Relaxed surfaces of Mo5S16 (P1)

Miller indices refer to the conventional cell with roughly a = 8.4 Å, b = 5.5 Å, c = 11.0 Å, alpha = 92.4°, beta = 97.3°, gamma = 70.9°. A slab's termination, or an adsorbate's site, needn't be the most stable one. Unless it was free, the lattice is the bulk crystal's, which may come from another functional.

A (001) slab (Mo5S16), relaxed in r2SCAN+rVV10 with the first 5 atoms held:
21
Lattice="5.4787 0 0 -2.6735 8.0017 0 0 0 22.2014" pbc="T T F"
S 0.684 1.485 11.801
S 3.442 3.078 11.802
S 0.715 4.691 11.8
S -2.007 6.291 11.8
S 0.737 7.886 11.799
S 1.532 1.974 7.213
S 2.723 6.006 7.288
S 1.754 0.356 8.433
S 2.628 7.628 8.517
S 1.198 3.503 8.552
S 3.013 4.441 8.602
Mo 2.546 4.69 13.349
Mo 2.515 1.485 13.354
Mo -0.207 3.088 13.354
Mo -0.182 6.291 13.357
Mo 2.569 7.889 13.354
S 0.686 1.485 14.908
S 3.44 3.086 14.904
S 0.718 4.686 14.905
S -2.013 6.286 14.907
S 0.74 7.888 14.908

A (001) slab (Mo5S16), relaxed in r2SCAN+rVV10 with the first 5 atoms held:
21
Lattice="5.4787 0 0 -2.6735 8.0017 0 0 0 22.0381" pbc="T T F"
S 0.682 1.486 10.403
S 3.44 3.087 10.397
S 0.722 4.685 10.4
S -2.015 6.295 10.392
S 0.741 7.879 10.395
S 0.689 1.489 7.291
S 3.441 3.083 7.294
S 0.715 4.684 7.291
S -2.012 6.288 7.289
S 0.738 7.887 7.292
Mo 2.515 1.486 8.849
Mo -0.207 3.088 8.846
Mo 2.545 4.689 8.843
Mo -0.182 6.285 8.843
Mo 2.569 7.893 8.84
S 2.695 1.222 13.395
S -1.35 4.992 13.392
S -1.647 6.708 14.442
S 0.266 7.522 14.48
S 2.455 2.691 14.824
S -1.166 3.544 14.85
